Relaxed crystal structures

NaSn2Br5 (P21/m), relaxed in r2SCAN+rVV10:
{"group": "P2_1/m", "cell": {"a": 6.655, "b": 4.281, "c": 18.623, "beta": 100.64}, "sites": [["Na", "2e", 0.7356, 0.25, 0.494], ["Sn", "2e", 0.9007, 0.25, 0.092], ["Sn", "2e", 0.8271, 0.75, 0.3069], ["Br", "2e", 0.4594, 0.25, 0.601], ["Br", "2e", 0.3937, 0.75, 0.7771], ["Br", "2e", 0.2484, 0.25, 0.0282], ["Br", "2e", 0.1075, 0.75, 0.1799], ["Br", "2e", 0.0574, 0.25, 0.4109]]}

GaSn2Br5 (P21/c), relaxed in r2SCAN+rVV10:
{"group": "P2_1/c", "cell": {"a": 9.078, "b": 8.275, "c": 12.955, "beta": 89.68}, "sites": [["Ga", "4e", 0.5225, 0.0415, 0.188], ["Sn", "4e", 0.9823, 0.9763, 0.1615], ["Sn", "4e", 0.2653, 0.4513, 0.9875], ["Br", "4e", 0.9567, 0.162, 0.4001], ["Br", "4e", 0.223, 0.0339, 0.9983], ["Br", "4e", 0.5443, 0.1781, 0.4138], ["Br", "4e", 0.2557, 0.3214, 0.2272], ["Br", "4e", 0.7432, 0.3442, 0.1849]]}

InSn2Br5 (P21/c), relaxed in r2SCAN+rVV10:
{"group": "P2_1/c", "cell": {"a": 9.17, "b": 8.386, "c": 12.937, "beta": 90.05}, "sites": [["In", "4e", 0.0119, 0.0514, 0.172], ["Sn", "4e", 0.2377, 0.5473, 0.0103], ["Sn", "4e", 0.4872, 0.5259, 0.6651], ["Br", "4e", 0.0436, 0.1778, 0.4186], ["Br", "4e", 0.2531, 0.1516, 0.6853], ["Br", "4e", 0.2548, 0.6806, 0.7741], ["Br", "4e", 0.2807, 0.5346, 0.5023], ["Br", "4e", 0.4551, 0.1636, 0.4023]]}

GaSn2Br5 (P-1), relaxed in r2SCAN+rVV10:
{"group": "P-1", "cell": {"a": 8.285, "b": 9.206, "c": 12.761, "alpha": 90.3, "beta": 90.68, "gamma": 90.05}, "sites": [["Ga", "2i", 0.0524, 0.0404, 0.3249], ["Ga", "2i", 0.4445, 0.9825, 0.805], ["Sn", "2i", 0.0067, 0.4391, 0.6674], ["Sn", "2i", 0.0649, 0.7708, 0.0009], ["Sn", "2i", 0.4459, 0.7609, 0.5035], ["Sn", "2i", 0.4733, 0.5109, 0.1637], ["Br", "2i", 0.0337, 0.7472, 0.5006], ["Br", "2i", 0.1512, 0.2489, 0.8062], ["Br", "2i", 0.1608, 0.4531, 0.0993], ["Br", "2i", 0.1756, 0.7712, 0.7805], ["Br", "2i", 0.1872, 0.0463, 0.0729], ["Br", "2i", 0.3057, 0.7429, 0.2737], ["Br", "2i", 0.3275, 0.0439, 0.5872], ["Br", "2i", 0.3294, 0.4571, 0.5886], ["Br", "2i", 0.3565, 0.239, 0.3104], ["Br", "2i", 0.4655, 0.7171, 0.0026]]}

GaSn2Br5 (P-1), relaxed in r2SCAN:
{"group": "P-1", "cell": {"a": 8.482, "b": 9.47, "c": 12.959, "alpha": 90.5, "beta": 90.81, "gamma": 90.04}, "sites": [["Ga", "2i", 0.0628, 0.0426, 0.3327], ["Ga", "2i", 0.4318, 0.9928, 0.7966], ["Sn", "2i", 0.0015, 0.4185, 0.6645], ["Sn", "2i", 0.0597, 0.7799, -0.0039], ["Sn", "2i", 0.4653, 0.7554, 0.5013], ["Sn", "2i", 0.4565, 0.5081, 0.1608], ["Br", "2i", 0.0366, 0.7583, 0.5012], ["Br", "2i", 0.1428, 0.2407, 0.8006], ["Br", "2i", 0.1539, 0.4508, 0.1023], ["Br", "2i", 0.1694, 0.7932, 0.7857], ["Br", "2i", 0.1915, 0.0453, 0.0633], ["Br", "2i", 0.3019, 0.7362, 0.2757], ["Br", "2i", 0.3314, 0.0437, 0.5851], ["Br", "2i", 0.3246, 0.4541, 0.5834], ["Br", "2i", 0.3588, 0.2311, 0.3114], ["Br", "2i", 0.4622, 0.7063, 0.0049]]}

GaSn2Br5 (Pbcn), relaxed in r2SCAN+rVV10:
{"group": "Pbcn", "cell": {"a": 8.212, "b": 8.279, "c": 14.029}, "sites": [["Ga", "4c", 0, 0.064, 0.25], ["Sn", "8d", 0.1741, 0.3275, 0.0028], ["Br", "4a", 0, 0, 0], ["Br", "8d", 0.1524, 0.3376, 0.3581], ["Br", "8d", 0.166, 0.3409, 0.6421]]}

GaSn2Br5 (P21/c), relaxed in r2SCAN+rVV10:
{"group": "P2_1/c", "cell": {"a": 9.132, "b": 8.441, "c": 13.206, "beta": 88.28}, "sites": [["Sn", "4e", 0.4884, -0.0353, 0.1816], ["Sn", "4e", 0.982, 0.958, 0.159], ["Ga", "4e", 0.2527, 0.4368, 0.9896], ["Br", "4e", 0.9614, 0.1586, 0.3933], ["Br", "4e", 0.215, 0.0318, 0.0001], ["Br", "4e", 0.5409, 0.1869, 0.42], ["Br", "4e", 0.2768, 0.3194, 0.2257], ["Br", "4e", 0.7263, 0.3476, 0.1914]]}
